Relaxed structures from a DFT study of the reaction Cl* + H* → HCl(g) (recombinative desorption) at the two atoms of one dimer (Si-Cl and Si-H) on otherwise H-covered Si0.5Ge0.5(001)-2×1

They can include metastable forms and reference structures, such as a clean host or a free molecule. Learned potentials proposed many of the starting structures, and made any amorphous part.

A slab (ClGe55H47Si57), relaxed in r2SCAN+rVV10 with the first 64 atoms held:
160
Lattice="15.6879 0 0 0 15.6879 0 0 0 25" pbc="T T F"
H 1.961 0.828 6.032
H 5.883 0.79 6
H 9.805 0.828 6.032
H 13.727 0.79 6
H 1.961 3.094 6.032
H 5.883 3.132 6
H 9.805 3.094 6.032
H 13.727 3.132 6
H 1.961 4.75 6.032
H 5.883 4.75 6.032
H 9.805 4.712 6
H 13.727 4.712 6
H 1.961 7.016 6.032
H 5.883 7.016 6.032
H 9.805 7.054 6
H 13.727 7.054 6
H 1.961 8.634 6
H 5.883 8.634 6
H 9.805 8.634 6
H 13.727 8.672 6.032
H 13.727 10.938 6.032
H 1.961 10.976 6
H 5.883 10.976 6
H 9.805 10.976 6
H 1.961 12.594 6.032
H 5.883 12.594 6.032
H 9.805 12.556 6
H 13.727 12.594 6.032
H 1.961 14.86 6.032
H 5.883 14.86 6.032
H 9.805 14.898 6
H 13.727 14.86 6.032
Si 1.961 1.961 7
Ge 5.883 1.961 7
Si 9.805 1.961 7
Ge 13.727 1.961 7
Si 1.961 5.883 7
Si 5.883 5.883 7
Ge 9.805 5.883 7
Ge 13.727 5.883 7
Ge 1.961 9.805 7
Ge 5.883 9.805 7
Ge 9.805 9.805 7
Si 13.727 9.805 7
Si 1.961 13.727 7
Si 5.883 13.727 7
Ge 9.805 13.727 7
Si 13.727 13.727 7
Si 0 1.961 8.387
Ge 3.922 1.961 8.387
Si 7.844 1.961 8.387
Ge 11.766 1.961 8.387
Ge 0 5.883 8.387
Si 3.922 5.883 8.387
Ge 7.844 5.883 8.387
Ge 11.766 5.883 8.387
Ge 0 9.805 8.387
Si 3.922 9.805 8.387
Si 7.844 9.805 8.387
Si 11.766 9.805 8.387
Ge 0 13.727 8.387
Ge 3.922 13.727 8.387
Si 7.844 13.727 8.387
Si 11.766 13.727 8.387
Si 7.841 0.002 9.728
Si 3.944 3.947 9.732
Si 7.847 11.763 9.725
Si 11.775 11.766 9.723
Ge 3.922 0 9.812
Si 15.654 0.029 9.756
Ge 7.811 3.896 9.778
Si 11.818 3.921 9.773
Ge 15.63 3.892 9.784
Ge 3.922 7.847 9.758
Si 15.683 7.846 9.762
Ge 7.837 7.872 9.787
Ge 11.789 7.876 9.786
Ge 3.931 11.734 9.78
Si 15.673 11.763 9.764
Ge 11.798 15.657 9.803
Si 9.808 11.77 11.023
Si 1.909 0.02 11.07
Ge 1.989 3.9 11.071
Ge 9.838 3.893 11.084
Si 1.931 7.872 11.06
Si 9.813 7.885 11.096
Si 1.928 11.741 11.06
Si 9.772 15.674 11.068
Si 13.765 0.001 11.223
Ge 5.836 3.923 11.238
Si 13.698 3.891 11.23
Ge 13.774 7.864 11.235
Ge 5.926 11.757 11.22
Ge 13.722 11.775 11.196
Ge 5.924 15.683 11.232
Ge 5.874 7.855 11.259
Si 9.783 13.712 12.349
Si 1.967 1.936 12.406
Si 9.796 1.917 12.398
Ge 1.95 5.915 12.406
Ge 9.824 5.915 12.42
Si 1.944 9.807 12.375
Si 9.805 9.837 12.369
Ge 1.94 13.721 12.377
Si 13.72 1.946 12.6
Si 13.767 9.824 12.643
Si 13.762 13.749 12.613
Ge 5.844 1.957 12.71
Ge 5.876 5.886 12.715
Ge 13.766 5.853 12.671
Ge 5.883 9.815 12.729
Ge 5.901 13.715 12.709
Ge 11.672 13.73 13.836
Si 3.749 1.941 13.93
Ge 0.081 1.988 13.887
Ge 11.669 1.964 13.888
Si 0.13 5.896 13.947
Si 0.118 9.806 13.87
Si 3.745 9.8 13.902
Si 8.013 9.835 13.91
Ge 11.683 9.789 13.875
Si 0.081 13.693 13.894
Si 3.781 13.715 13.915
Si 8.014 13.699 13.91
Ge 7.976 1.93 13.957
Ge 3.788 5.921 14.007
Ge 7.971 5.909 14.005
Ge 11.689 5.89 13.992
Si 0.688 3.945 15.147
Si 0.706 7.876 15.112
Si 8.642 7.917 15.139
Si 0.677 11.75 15.093
Ge 3.127 11.76 15.14
Si 8.604 11.767 15.129
Ge 11.046 11.769 15.147
Si 8.595 15.623 15.148
Ge 3.129 3.887 15.197
Ge 8.647 3.906 15.244
Si 11.083 3.902 15.171
Si 3.117 7.911 15.167
Si 11.049 7.874 15.164
Ge 0.674 15.653 15.151
Ge 3.17 15.662 15.168
Ge 11.035 15.67 15.164
H 0.132 3.916 16.532
H 0.155 7.912 16.5
H 0.134 11.73 16.483
H 8.062 11.768 16.518
H 8.06 15.596 16.541
H 3.66 3.844 16.638
H 11.647 3.842 16.551
H 11.543 7.947 16.57
H 3.614 7.972 16.573
H 3.656 11.742 16.582
H 11.616 11.795 16.574
H 11.608 15.636 16.589
H 0.119 15.666 16.585
H 3.702 15.664 16.609
H 8.116 3.881 16.685
Cl 7.905 7.999 17.087

A slab (Ge55H46Si57), relaxed in r2SCAN+rVV10 with the first 64 atoms held:
158
Lattice="15.6879 0 0 0 15.6879 0 0 0 25" pbc="T T F"
H 1.961 0.828 6.032
H 5.883 0.79 6
H 9.805 0.828 6.032
H 13.727 0.79 6
H 1.961 3.094 6.032
H 5.883 3.132 6
H 9.805 3.094 6.032
H 13.727 3.132 6
H 1.961 4.75 6.032
H 5.883 4.75 6.032
H 9.805 4.712 6
H 13.727 4.712 6
H 1.961 7.016 6.032
H 5.883 7.016 6.032
H 9.805 7.054 6
H 13.727 7.054 6
H 1.961 8.634 6
H 5.883 8.634 6
H 9.805 8.634 6
H 13.727 8.672 6.032
H 13.727 10.938 6.032
H 1.961 10.976 6
H 5.883 10.976 6
H 9.805 10.976 6
H 1.961 12.594 6.032
H 5.883 12.594 6.032
H 9.805 12.556 6
H 13.727 12.594 6.032
H 1.961 14.86 6.032
H 5.883 14.86 6.032
H 9.805 14.898 6
H 13.727 14.86 6.032
Si 1.961 1.961 7
Ge 5.883 1.961 7
Si 9.805 1.961 7
Ge 13.727 1.961 7
Si 1.961 5.883 7
Si 5.883 5.883 7
Ge 9.805 5.883 7
Ge 13.727 5.883 7
Ge 1.961 9.805 7
Ge 5.883 9.805 7
Ge 9.805 9.805 7
Si 13.727 9.805 7
Si 1.961 13.727 7
Si 5.883 13.727 7
Ge 9.805 13.727 7
Si 13.727 13.727 7
Si 0 1.961 8.387
Ge 3.922 1.961 8.387
Si 7.844 1.961 8.387
Ge 11.766 1.961 8.387
Ge 0 5.883 8.387
Si 3.922 5.883 8.387
Ge 7.844 5.883 8.387
Ge 11.766 5.883 8.387
Ge 0 9.805 8.387
Si 3.922 9.805 8.387
Si 7.844 9.805 8.387
Si 11.766 9.805 8.387
Ge 0 13.727 8.387
Ge 3.922 13.727 8.387
Si 7.844 13.727 8.387
Si 11.766 13.727 8.387
Si 7.843 0.002 9.728
Si 3.941 3.948 9.732
Si 7.843 11.766 9.718
Si 11.777 11.767 9.719
Ge 3.924 0 9.813
Si 15.656 0.029 9.754
Ge 7.803 3.893 9.769
Si 11.815 3.92 9.772
Ge 15.624 3.893 9.786
Ge 3.925 7.847 9.761
Si 15.681 7.846 9.764
Ge 7.849 7.872 9.793
Ge 11.791 7.876 9.791
Ge 3.929 11.734 9.78
Si 15.669 11.762 9.766
Ge 11.799 15.657 9.802
Si 9.805 11.783 11.004
Si 1.91 0.02 11.07
Ge 1.985 3.9 11.07
Ge 9.825 3.884 11.068
Si 1.932 7.873 11.06
Si 9.821 7.889 11.118
Si 1.926 11.74 11.061
Si 9.774 15.674 11.067
Si 13.769 0.001 11.218
Ge 5.835 3.919 11.236
Si 13.692 3.897 11.236
Ge 13.776 7.863 11.245
Ge 5.927 11.76 11.218
Ge 13.718 11.769 11.204
Ge 5.927 15.682 11.232
Ge 5.883 7.856 11.26
Si 9.787 13.713 12.342
Si 1.967 1.936 12.405
Si 9.8 1.917 12.389
Ge 1.949 5.915 12.405
Ge 9.849 5.897 12.426
Si 1.944 9.807 12.376
Si 9.828 9.865 12.367
Ge 1.941 13.721 12.377
Si 13.723 1.946 12.595
Si 13.765 13.751 12.609
Ge 5.845 1.956 12.712
Ge 5.874 5.885 12.713
Ge 13.754 5.856 12.691
Ge 5.885 9.817 12.729
Si 13.758 9.819 12.66
Ge 5.904 13.715 12.711
Ge 11.677 13.734 13.828
Si 3.75 1.94 13.929
Ge 0.081 1.988 13.887
Ge 11.674 1.967 13.879
Si 0.13 5.897 13.948
Si 0.118 9.805 13.872
Si 3.746 9.802 13.903
Ge 11.675 9.754 13.909
Si 8.015 9.877 13.915
Si 0.082 13.693 13.893
Si 3.783 13.716 13.914
Si 8.022 13.7 13.907
Ge 7.983 1.922 13.951
Ge 3.787 5.919 14.006
Ge 7.957 5.861 14.036
Ge 11.682 5.935 14.033
Si 8.962 7.894 14.726
Si 0.688 3.945 15.147
Si 0.709 7.875 15.115
Si 0.677 11.749 15.093
Ge 3.127 11.762 15.14
Si 8.642 11.789 15.142
Ge 11.083 11.772 15.147
Si 8.604 15.621 15.144
Ge 0.674 15.652 15.15
Ge 3.129 3.885 15.197
Si 11.12 3.906 15.171
Si 3.119 7.91 15.165
Ge 3.17 15.662 15.167
Ge 11.043 15.674 15.156
Ge 8.688 3.871 15.258
Si 11.165 7.888 15.375
H 0.136 3.914 16.533
H 0.164 7.911 16.505
H 0.137 11.733 16.485
H 8.085 11.78 16.525
H 8.066 15.596 16.536
H 3.662 3.845 16.638
H 11.665 3.816 16.557
H 3.621 7.97 16.569
H 3.657 11.743 16.582
H 11.633 11.829 16.58
H 11.618 15.639 16.58
H 0.121 15.665 16.584
H 3.704 15.663 16.608
H 8.137 3.862 16.692

A slab (Ge55H46Si57), relaxed in r2SCAN+rVV10 with the first 64 atoms held:
158
Lattice="15.6879 0 0 0 15.6879 0 0 0 25" pbc="T T F"
H 1.961 0.828 6.032
H 5.883 0.79 6
H 9.805 0.828 6.032
H 13.727 0.79 6
H 1.961 3.094 6.032
H 5.883 3.132 6
H 9.805 3.094 6.032
H 13.727 3.132 6
H 1.961 4.75 6.032
H 5.883 4.75 6.032
H 9.805 4.712 6
H 13.727 4.712 6
H 1.961 7.016 6.032
H 5.883 7.016 6.032
H 9.805 7.054 6
H 13.727 7.054 6
H 1.961 8.634 6
H 5.883 8.634 6
H 9.805 8.634 6
H 13.727 8.672 6.032
H 13.727 10.938 6.032
H 1.961 10.976 6
H 5.883 10.976 6
H 9.805 10.976 6
H 1.961 12.594 6.032
H 5.883 12.594 6.032
H 9.805 12.556 6
H 13.727 12.594 6.032
H 1.961 14.86 6.032
H 5.883 14.86 6.032
H 9.805 14.898 6
H 13.727 14.86 6.032
Si 1.961 1.961 7
Ge 5.883 1.961 7
Si 9.805 1.961 7
Ge 13.727 1.961 7
Si 1.961 5.883 7
Si 5.883 5.883 7
Ge 9.805 5.883 7
Ge 13.727 5.883 7
Ge 1.961 9.805 7
Ge 5.883 9.805 7
Ge 9.805 9.805 7
Si 13.727 9.805 7
Si 1.961 13.727 7
Si 5.883 13.727 7
Ge 9.805 13.727 7
Si 13.727 13.727 7
Si 0 1.961 8.387
Ge 3.922 1.961 8.387
Si 7.844 1.961 8.387
Ge 11.766 1.961 8.387
Ge 0 5.883 8.387
Si 3.922 5.883 8.387
Ge 7.844 5.883 8.387
Ge 11.766 5.883 8.387
Ge 0 9.805 8.387
Si 3.922 9.805 8.387
Si 7.844 9.805 8.387
Si 11.766 9.805 8.387
Ge 0 13.727 8.387
Ge 3.922 13.727 8.387
Si 7.844 13.727 8.387
Si 11.766 13.727 8.387
Si 7.839 0.001 9.727
Si 3.951 3.949 9.735
Si 7.844 11.765 9.72
Si 11.778 11.769 9.716
Ge 3.919 0 9.81
Si 15.652 0.029 9.757
Ge 7.814 3.897 9.778
Si 11.825 3.917 9.764
Ge 15.634 3.892 9.784
Ge 3.925 7.848 9.761
Si 15.681 7.846 9.763
Ge 7.832 7.872 9.792
Ge 11.776 7.875 9.792
Ge 3.937 11.732 9.784
Si 15.676 11.764 9.763
Ge 11.795 15.657 9.803
Si 9.81 11.784 11.004
Si 1.907 0.02 11.07
Ge 1.992 3.9 11.071
Ge 9.852 3.884 11.069
Si 1.931 7.873 11.059
Si 9.802 7.891 11.116
Si 1.931 11.74 11.06
Si 9.769 15.674 11.067
Si 13.761 0.001 11.224
Ge 5.843 3.93 11.248
Si 13.699 3.886 11.226
Ge 13.765 7.865 11.232
Ge 5.933 11.748 11.231
Ge 13.722 11.779 11.192
Ge 5.92 15.682 11.228
Ge 5.871 7.856 11.272
Si 9.778 13.713 12.342
Si 1.965 1.936 12.405
Si 9.793 1.917 12.39
Ge 1.947 5.916 12.405
Ge 9.785 5.899 12.427
Si 1.945 9.807 12.376
Si 9.771 9.865 12.364
Ge 1.939 13.721 12.376
Si 13.716 1.946 12.603
Si 13.771 9.826 12.637
Si 13.76 13.748 12.615
Ge 5.84 1.955 12.705
Ge 5.886 5.892 12.737
Ge 13.768 5.852 12.665
Ge 5.898 13.716 12.704
Ge 5.903 9.809 12.755
Ge 11.665 13.731 13.832
Si 3.747 1.941 13.928
Ge 7.97 1.93 13.948
Ge 0.079 1.987 13.887
Ge 11.661 1.958 13.885
Si 0.128 5.894 13.949
Si 0.117 9.808 13.871
Si 3.748 9.798 13.902
Ge 11.686 9.841 13.868
Si 0.08 13.693 13.893
Si 3.78 13.715 13.913
Si 8.009 13.7 13.903
Ge 11.704 5.836 14.015
Ge 3.784 5.923 14.006
Si 8.031 9.781 13.957
Ge 7.974 5.963 14.055
Si 10.704 7.857 14.718
Si 0.686 3.943 15.148
Si 0.699 7.876 15.113
Si 0.676 11.751 15.093
Ge 3.127 11.759 15.138
Si 8.568 11.763 15.125
Si 8.586 15.624 15.14
Ge 3.127 3.888 15.196
Ge 8.604 3.91 15.243
Si 11.038 3.87 15.187
Si 3.109 7.911 15.167
Ge 11.007 11.792 15.162
Ge 0.673 15.652 15.151
Ge 3.169 15.662 15.166
Ge 11.025 15.667 15.162
Si 8.506 7.931 15.383
H 0.13 3.915 16.533
H 0.145 7.913 16.499
H 0.132 11.731 16.483
H 8.05 11.794 16.524
H 8.049 15.599 16.532
H 3.655 3.844 16.638
H 11.622 3.826 16.559
H 3.604 7.971 16.573
H 3.652 11.744 16.581
H 11.603 11.795 16.577
H 11.601 15.634 16.586
H 0.117 15.665 16.584
H 3.7 15.663 16.608
H 8.102 3.846 16.694
